Relaxed structures from a DFT study of CpH adsorbed on Si-terminated tetragonal MoSi2(112)

They can include metastable forms and reference structures, such as a clean host or a free molecule. Learned potentials proposed many of the starting structures, and made any amorphous part.

A slab (C5H6Mo24Si60), relaxed in rev-vdW-DF2 with the first 48 atoms held:
95
Lattice="12.8556 0 0 -3.222 9.6417 0 0 0 25" pbc="T T F"
Si 3.178 3.18 6
Si 9.606 3.18 6
Si -0.039 6.394 6
Si 6.389 6.394 6
Si 3.172 9.608 6
Si 9.6 9.608 6
Si 5.609 2.397 6.673
Si 12.036 2.397 6.673
Si 2.392 5.611 6.673
Si 8.82 5.611 6.673
Si -0.825 8.825 6.673
Si 5.603 8.825 6.673
Mo 1.581 1.583 7.321
Mo 8.009 1.583 7.321
Mo 4.793 4.797 7.321
Mo 11.22 4.797 7.321
Mo 1.576 8.011 7.321
Mo 8.004 8.011 7.321
Si 3.982 0.769 7.968
Si 10.41 0.769 7.968
Si 0.765 3.983 7.968
Si 7.193 3.983 7.968
Si 3.977 7.197 7.968
Si 10.404 7.197 7.968
Si 3.196 3.199 8.641
Si 9.624 3.199 8.641
Si -0.02 6.413 8.641
Si 6.407 6.413 8.641
Si 3.191 9.627 8.641
Si 9.619 9.627 8.641
Mo 5.597 2.385 9.289
Mo 12.024 2.385 9.289
Mo 2.38 5.599 9.289
Mo 8.808 5.599 9.289
Mo -0.836 8.813 9.289
Mo 5.591 8.813 9.289
Si 1.57 1.571 9.937
Si 7.997 1.571 9.937
Si 4.781 4.785 9.937
Si 11.209 4.785 9.937
Si 1.564 7.999 9.937
Si 7.992 7.999 9.937
Si 4 0.787 10.609
Si 10.428 0.787 10.609
Si 0.784 4.001 10.609
Si 7.212 4.001 10.609
Si 3.995 7.215 10.609
Si 10.423 7.215 10.609
Mo -0.022 6.408 11.247
Mo 3.191 3.204 11.278
Mo 9.627 3.203 11.283
Mo 6.395 6.411 11.276
Mo 3.196 9.634 11.293
Mo 9.614 9.606 11.258
Si -0.773 2.336 11.842
Si 5.605 2.391 11.897
Si 2.392 5.613 11.858
Si 8.757 5.653 11.852
Si -0.835 8.815 11.859
Si 5.614 8.816 11.888
Si 8.017 1.599 12.525
Si -1.567 4.867 12.528
Si 4.798 4.81 12.732
Si 1.534 7.989 12.706
Si 1.547 1.588 12.781
Si 7.996 7.974 12.827
Mo 3.998 0.794 13.133
Mo 10.432 0.795 13.125
Mo 0.782 4.031 13.174
Mo 7.213 3.983 13.163
Mo -2.408 7.203 13.168
Mo 4.011 7.243 13.168
Si 3.156 3.185 13.874
Si -0.043 6.437 13.866
Si 6.411 6.366 13.916
Si 2.985 9.472 13.918
Si 9.517 9.625 13.89
Si 11.488 2.923 14.12
Si 9.342 5.039 14.134
Si 2.393 5.727 14.325
Si -0.927 9.028 14.326
Si 9.023 2.538 14.5
Si 5.516 2.559 14.475
Si 5.685 8.905 14.465
C 6.632 0.341 15.752
C 8.145 0.255 16.029
C 6.122 1.751 16.146
C 8.57 1.743 16.199
H 2.856 9.179 16.271
H 7.342 3.52 16.704
H 5.254 1.687 16.822
H 9.467 1.829 16.834
C 7.333 2.423 16.828
H 5.134 9.344 16.961
H 7.306 2.216 17.913

A slab (C5H6Mo24Si60), relaxed in rev-vdW-DF2 with the first 48 atoms held:
95
Lattice="12.8556 0 0 -3.222 9.6417 0 0 0 25" pbc="T T F"
Si 3.178 3.18 6
Si 9.606 3.18 6
Si -0.039 6.394 6
Si 6.389 6.394 6
Si 3.172 9.608 6
Si 9.6 9.608 6
Si 5.609 2.397 6.673
Si 12.036 2.397 6.673
Si 2.392 5.611 6.673
Si 8.82 5.611 6.673
Si -0.825 8.825 6.673
Si 5.603 8.825 6.673
Mo 1.581 1.583 7.321
Mo 8.009 1.583 7.321
Mo 4.793 4.797 7.321
Mo 11.22 4.797 7.321
Mo 1.576 8.011 7.321
Mo 8.004 8.011 7.321
Si 3.982 0.769 7.968
Si 10.41 0.769 7.968
Si 0.765 3.983 7.968
Si 7.193 3.983 7.968
Si 3.977 7.197 7.968
Si 10.404 7.197 7.968
Si 3.196 3.199 8.641
Si 9.624 3.199 8.641
Si -0.02 6.413 8.641
Si 6.407 6.413 8.641
Si 3.191 9.627 8.641
Si 9.619 9.627 8.641
Mo 5.597 2.385 9.289
Mo 12.024 2.385 9.289
Mo 2.38 5.599 9.289
Mo 8.808 5.599 9.289
Mo -0.836 8.813 9.289
Mo 5.591 8.813 9.289
Si 1.57 1.571 9.937
Si 7.997 1.571 9.937
Si 4.781 4.785 9.937
Si 11.209 4.785 9.937
Si 1.564 7.999 9.937
Si 7.992 7.999 9.937
Si 4 0.787 10.609
Si 10.428 0.787 10.609
Si 0.784 4.001 10.609
Si 7.212 4.001 10.609
Si 3.995 7.215 10.609
Si 10.423 7.215 10.609
Mo 3.187 3.19 11.231
Mo 6.404 6.409 11.245
Mo 9.619 3.188 11.256
Mo -0.022 6.404 11.27
Mo 3.179 9.624 11.267
Mo 9.614 9.619 11.26
Si 12.026 2.417 11.847
Si 8.826 5.617 11.844
Si -0.819 8.828 11.844
Si 5.614 8.827 11.841
Si 5.622 2.389 11.865
Si 2.39 5.618 11.868
Si 1.569 1.547 12.687
Si 4.789 4.789 12.714
Si 8.002 8.013 12.746
Si 7.99 1.595 12.78
Si 11.217 4.791 12.758
Si 1.608 7.989 12.756
Mo 4.019 0.817 13.175
Mo 10.449 0.81 13.169
Mo 0.815 4.018 13.172
Mo 7.213 4.025 13.152
Mo -2.407 7.234 13.169
Mo 4.022 7.216 13.16
Si 3.112 3.104 13.777
Si 6.406 6.42 13.835
Si 6.37 0.008 13.881
Si 9.617 3.177 13.854
Si 0.03 6.343 13.877
Si 9.631 9.565 13.868
Si -0.592 2.293 14.306
Si 8.864 5.633 14.306
Si -0.578 8.708 14.299
Si 5.564 8.929 14.294
Si 5.455 2.738 14.509
Si 2.784 5.421 14.52
H 5.363 5.317 15.924
C 4.958 3.163 16.385
C 3.209 4.919 16.396
C 4.738 4.69 16.581
C 3.604 2.605 16.668
C 2.648 3.567 16.676
H 3.409 1.537 16.773
H 1.579 3.377 16.791
H 5.758 2.763 17.03
H 2.817 5.718 17.044
H 5.011 4.956 17.617

A slab (C5H6Mo24Si60), relaxed in rev-vdW-DF2 with the first 48 atoms held:
95
Lattice="12.8556 0 0 -3.222 9.6417 0 0 0 25" pbc="T T F"
Si 3.178 3.18 6
Si 9.606 3.18 6
Si -0.039 6.394 6
Si 6.389 6.394 6
Si 3.172 9.608 6
Si 9.6 9.608 6
Si 5.609 2.397 6.673
Si 12.036 2.397 6.673
Si 2.392 5.611 6.673
Si 8.82 5.611 6.673
Si -0.825 8.825 6.673
Si 5.603 8.825 6.673
Mo 1.581 1.583 7.321
Mo 8.009 1.583 7.321
Mo 4.793 4.797 7.321
Mo 11.22 4.797 7.321
Mo 1.576 8.011 7.321
Mo 8.004 8.011 7.321
Si 3.982 0.769 7.968
Si 10.41 0.769 7.968
Si 0.765 3.983 7.968
Si 7.193 3.983 7.968
Si 3.977 7.197 7.968
Si 10.404 7.197 7.968
Si 3.196 3.199 8.641
Si 9.624 3.199 8.641
Si -0.02 6.413 8.641
Si 6.407 6.413 8.641
Si 3.191 9.627 8.641
Si 9.619 9.627 8.641
Mo 5.597 2.385 9.289
Mo 12.024 2.385 9.289
Mo 2.38 5.599 9.289
Mo 8.808 5.599 9.289
Mo -0.836 8.813 9.289
Mo 5.591 8.813 9.289
Si 1.57 1.571 9.937
Si 7.997 1.571 9.937
Si 4.781 4.785 9.937
Si 11.209 4.785 9.937
Si 1.564 7.999 9.937
Si 7.992 7.999 9.937
Si 4 0.787 10.609
Si 10.428 0.787 10.609
Si 0.784 4.001 10.609
Si 7.212 4.001 10.609
Si 3.995 7.215 10.609
Si 10.423 7.215 10.609
Mo -0.025 6.404 11.249
Mo 3.185 9.616 11.245
Mo 3.189 3.189 11.273
Mo 9.629 3.189 11.269
Mo 6.397 6.414 11.26
Mo 9.605 9.614 11.266
Si 12.055 2.351 11.846
Si 2.391 5.624 11.846
Si 8.773 5.639 11.829
Si -0.808 8.823 11.849
Si 5.592 8.84 11.841
Si 5.611 2.397 11.866
Si -1.567 4.845 12.566
Si 8.016 1.588 12.668
Si 4.806 4.776 12.739
Si 8.028 7.99 12.75
Si 1.56 1.587 12.787
Si 1.57 8.002 12.788
Mo 7.227 3.997 13.126
Mo 4.023 0.8 13.165
Mo 10.429 0.814 13.188
Mo 0.792 4.027 13.177
Mo -2.4 7.219 13.164
Mo 4.022 7.235 13.168
Si 3.202 9.586 13.805
Si 3.231 3.137 13.874
Si 6.449 6.291 13.879
Si -0.008 6.428 13.857
Si 9.556 9.636 13.887
Si 11.692 2.812 14.211
Si 9.265 5.22 14.151
Si 2.562 5.544 14.309
Si 5.893 8.632 14.29
Si -0.888 8.988 14.313
Si 5.839 2.282 14.478
Si 9.2 2.783 14.525
H 7.239 4.263 16.179
C 6.243 2.283 16.407
C 8.666 2.551 16.412
C 6.932 0.993 16.738
C 8.276 1.142 16.744
C 7.352 3.315 16.724
H 6.402 0.054 16.904
H 8.999 0.348 16.934
H 5.304 2.458 16.955
H 9.525 2.917 17
H 7.328 3.538 17.806
